Relaxed structures: Fm-3m SrSe(100) on P63/mmc MoTe2(0001)

5 cells of SrSe(100) on 9 of MoTe2(0001), with [001] along [1-100]; the film is strained by +2.1% and −1.8% in the plane and +0.2% along its normal. The learned potential PET-MAD placed the film on the substrate, for up to three pairs of terminations. DFT then relaxed up to 6 Å on each side of the interface, with the rest of the substrate held and the rest of the film rigid, and the same atoms of each slab alone.

The interface (36 Mo, 30 Se, 30 Sr and 72 Te atoms), relaxed in r2SCAN+rVV10:
168
Lattice="0 6.1415 0 -15.9562 -3.0708 0 0 0 57.6" pbc="T T F"
Te -14.188 -2.047 6.843
Te -10.642 -2.047 6.843
Te -12.415 1.024 6.843
Te -8.87 1.024 6.843
Te -5.324 1.024 6.843
Te -1.778 1.024 6.843
Te -7.097 4.094 6.843
Te -3.551 4.094 6.843
Te -0.005 4.094 6.843
Mo -12.417 -1.023 8.632
Mo -8.871 -1.023 8.632
Mo -5.326 -1.023 8.632
Mo -14.19 2.048 8.632
Mo -10.644 2.048 8.632
Mo -7.099 2.048 8.632
Mo -3.553 2.048 8.632
Mo -0.007 2.048 8.632
Mo -1.78 5.119 8.632
Te -14.189 -2.047 10.426
Te -10.643 -2.047 10.426
Te -12.416 1.023 10.426
Te -8.87 1.024 10.426
Te -5.325 1.024 10.426
Te -1.779 1.024 10.426
Te -7.098 4.094 10.426
Te -3.552 4.094 10.426
Te -0.006 4.094 10.426
Te -12.41 -1.024 13.904
Te -8.865 -1.024 13.904
Te -5.319 -1.024 13.904
Te -14.183 2.047 13.904
Te -10.638 2.047 13.904
Te -7.092 2.047 13.904
Te -3.546 2.047 13.904
Te 0 2.047 13.904
Te -1.773 5.118 13.904
Mo -14.183 -2.047 15.699
Mo -10.638 -2.047 15.699
Mo -12.41 1.024 15.699
Mo -8.865 1.024 15.699
Mo -5.319 1.024 15.699
Mo -1.773 1.024 15.699
Mo -7.092 4.094 15.699
Mo -3.546 4.094 15.699
Mo 0 4.094 15.699
Te -12.41 -1.024 17.495
Te -8.865 -1.024 17.495
Te -5.319 -1.024 17.495
Te -14.183 2.047 17.495
Te -10.638 2.047 17.495
Te -7.092 2.047 17.495
Te -3.546 2.047 17.495
Te 0 2.047 17.495
Te -1.773 5.118 17.495
Te -14.183 -2.047 21.024
Te -10.638 -2.047 21.024
Te -12.41 1.024 21.024
Te -8.865 1.024 21.024
Te -5.319 1.024 21.024
Te -1.773 1.024 21.024
Te -7.092 4.094 21.024
Te -3.546 4.094 21.024
Te 0 4.094 21.024
Mo -12.41 -1.024 22.819
Mo -8.865 -1.024 22.819
Mo -5.319 -1.024 22.819
Mo -14.183 2.047 22.819
Mo -10.638 2.047 22.819
Mo -7.092 2.047 22.819
Mo -3.546 2.047 22.819
Mo 0 2.047 22.819
Mo -1.773 5.118 22.819
Te -14.183 -2.047 24.614
Te -10.638 -2.047 24.614
Te -12.41 1.024 24.614
Te -8.865 1.024 24.614
Te -5.319 1.024 24.614
Te -1.773 1.024 24.614
Te -7.092 4.094 24.614
Te -3.546 4.094 24.614
Te 0 4.094 24.614
Te -15.954 -1.013 28.104
Te -12.399 -1.025 28.107
Te -8.867 -1.016 28.103
Te -5.307 -1.019 28.104
Te -10.64 2.046 28.108
Te -3.541 2.045 28.111
Te -14.174 2.056 28.103
Te -7.086 2.058 28.105
Te -1.777 5.122 28.104
Mo -14.178 -2.036 29.893
Mo -15.954 1.044 29.888
Mo -12.412 1.017 29.905
Mo -8.861 1.033 29.894
Mo -5.319 1.024 29.901
Mo -1.764 1.022 29.902
Mo -10.628 4.088 29.906
Mo -7.087 4.116 29.888
Mo -3.542 4.088 29.907
Te -15.951 -0.998 31.682
Te -12.399 -1.037 31.697
Te -8.861 -1.009 31.691
Te -10.64 2.033 31.696
Te -3.541 2.03 31.695
Te -14.179 2.064 31.689
Te -7.089 2.074 31.681
Te -5.31 5.119 31.697
Te -1.774 5.116 31.697
Se -6.782 0.516 35.144
Se -0.4 0.517 35.144
Se -13.166 0.534 35.152
Sr -9.976 0.533 35.174
Sr -3.591 0.538 35.179
Sr -13.162 3.603 35.173
Se -9.973 3.607 35.153
Sr -6.78 3.593 35.17
Se -3.592 3.616 35.16
Sr -0.403 3.594 35.17
Sr -13.165 0.531 38.252
Se -9.973 0.532 38.256
Sr -6.783 0.527 38.251
Se -3.591 0.534 38.259
Sr -0.399 0.527 38.251
Se -13.165 3.602 38.256
Sr -9.973 3.602 38.253
Se -6.783 3.597 38.255
Sr -3.591 3.604 38.255
Se -0.4 3.597 38.255
Se -13.165 0.53 41.375
Sr -9.974 0.53 41.375
Se -6.783 0.53 41.375
Sr -3.591 0.53 41.375
Se -0.4 0.53 41.375
Sr -13.165 3.601 41.375
Se -9.974 3.601 41.375
Sr -6.783 3.601 41.375
Se -3.591 3.601 41.375
Sr -0.4 3.601 41.375
Sr -13.165 0.53 44.508
Se -9.974 0.53 44.508
Sr -6.783 0.53 44.508
Se -3.591 0.53 44.508
Sr -0.4 0.53 44.508
Se -13.165 3.601 44.508
Sr -9.974 3.601 44.508
Se -6.783 3.601 44.508
Sr -3.591 3.601 44.508
Se -0.4 3.601 44.508
Se -13.164 0.534 47.616
Sr -9.966 0.534 47.642
Se -6.782 0.535 47.616
Sr -3.584 0.534 47.642
Se -0.4 0.534 47.616
Sr -13.157 3.605 47.642
Se -9.973 3.605 47.616
Sr -6.775 3.605 47.642
Se -3.591 3.605 47.616
Sr -0.392 3.605 47.642
Sr -13.163 0.534 50.676
Sr -6.781 0.534 50.676
Sr -0.398 0.534 50.676
Sr -9.972 3.605 50.676
Sr -3.589 3.605 50.676
Se -9.972 0.535 50.759
Se -3.59 0.535 50.759
Se -13.164 3.606 50.759
Se -6.781 3.606 50.759
Se -0.399 3.606 50.759

The strained slab of Fm-3m SrSe(100) alone (30 Se and 30 Sr atoms), relaxed in r2SCAN+rVV10:
60
Lattice="0 6.1415 0 -15.9562 -3.0708 0 0 0 28.8" pbc="T T F"
Se -13.165 0.535 6.583
Se -6.783 0.535 6.583
Se -0.4 0.535 6.583
Se -9.974 3.606 6.583
Se -3.591 3.606 6.583
Sr -9.974 0.534 6.666
Sr -3.591 0.534 6.666
Sr -13.165 3.605 6.666
Sr -6.782 3.605 6.666
Sr -0.4 3.605 6.666
Sr -13.165 0.533 9.699
Se -9.975 0.534 9.726
Sr -6.783 0.533 9.699
Se -3.593 0.534 9.726
Sr -0.4 0.533 9.699
Se -13.166 3.604 9.726
Sr -9.974 3.603 9.699
Se -6.784 3.604 9.726
Sr -3.591 3.603 9.699
Se -0.401 3.604 9.726
Se -13.167 0.531 12.833
Sr -9.976 0.531 12.833
Se -6.785 0.531 12.833
Sr -3.593 0.531 12.833
Se -0.402 0.531 12.833
Sr -13.167 3.601 12.833
Se -9.976 3.601 12.833
Sr -6.785 3.601 12.833
Se -3.593 3.601 12.833
Sr -0.402 3.601 12.833
Sr -13.167 0.531 15.965
Se -9.976 0.531 15.965
Sr -6.785 0.531 15.965
Se -3.593 0.531 15.965
Sr -0.402 0.531 15.965
Se -13.167 3.601 15.965
Sr -9.976 3.601 15.965
Se -6.785 3.601 15.965
Sr -3.593 3.601 15.965
Se -0.402 3.601 15.965
Se -13.166 0.535 19.074
Sr -9.968 0.535 19.1
Se -6.784 0.535 19.074
Sr -3.586 0.535 19.1
Se -0.402 0.535 19.074
Sr -13.159 3.606 19.1
Se -9.975 3.606 19.074
Sr -6.777 3.606 19.1
Se -3.593 3.606 19.074
Sr -0.394 3.606 19.1
Sr -13.165 0.535 22.134
Sr -6.783 0.535 22.134
Sr -0.4 0.535 22.134
Sr -9.974 3.606 22.134
Sr -3.591 3.606 22.134
Se -9.974 0.536 22.217
Se -3.592 0.536 22.217
Se -13.166 3.606 22.217
Se -6.783 3.607 22.217
Se -0.401 3.607 22.217
